Relaxed crystal structures

Y3Ge6N11 (P4bm), relaxed in r2SCAN:
{"group": "P4bm", "cell": {"a": 10.261, "c": 5.107}, "sites": [["Y", "2a", 0, 0, 0], ["Y", "4c", 0.1824, 0.6824, 0.0075], ["Ge", "4c", 0.379, 0.879, 0.0792], ["Ge", "8d", 0.0799, 0.2071, 0.5624], ["N", "2b", 0.5, 0, 0.1345], ["N", "4c", 0.3506, 0.8506, 0.726], ["N", "8d", 0.0795, 0.8165, 0.7082], ["N", "8d", 0.0857, 0.2123, 0.2026]]}

KYGeS4 (P21), relaxed in r2SCAN:
{"group": "P2_1", "cell": {"a": 6.506, "b": 6.69, "c": 8.628, "beta": 107.44}, "sites": [["K", "2a", 0.2363, 0, 0.4364], ["Y", "2a", 0.2707, 0.0179, 0.9487], ["Ge", "2a", 0.2755, 0.4821, 0.1747], ["S", "2a", 0.0661, 0.4157, 0.9265], ["S", "2a", 0.0723, 0.4803, 0.3351], ["S", "2a", 0.4755, 0.7451, 0.78], ["S", "2a", 0.4812, 0.7515, 0.201]]}

Y2Ge2O7 (P43212), relaxed in HSEsol:
{"group": "P4_32_12", "cell": {"a": 6.76, "c": 12.302}, "sites": [["Y", "8b", 0.1253, 0.6463, 0.8648], ["Ge", "8b", 0.0993, 0.8483, 0.381], ["O", "4a", 0.6939, 0.6939, 0], ["O", "8b", 0.9226, 0.0325, 0.3776], ["O", "8b", 0.9365, 0.6626, 0.4286], ["O", "8b", 0.3162, 0.8575, 0.455]]}

NaYGeO4 (Pnma), relaxed in r2SCAN:
{"group": "Pnma", "cell": {"a": 11.407, "b": 6.445, "c": 5.262}, "sites": [["Na", "4a", 0, 0, 0], ["Y", "4c", 0.2226, 0.25, 0.4979], ["Ge", "4c", 0.4037, 0.25, 0.0569], ["O", "4c", 0.0461, 0.25, 0.3226], ["O", "4c", 0.3906, 0.25, 0.7297], ["O", "8d", 0.1726, 0.5423, 0.7098]]}
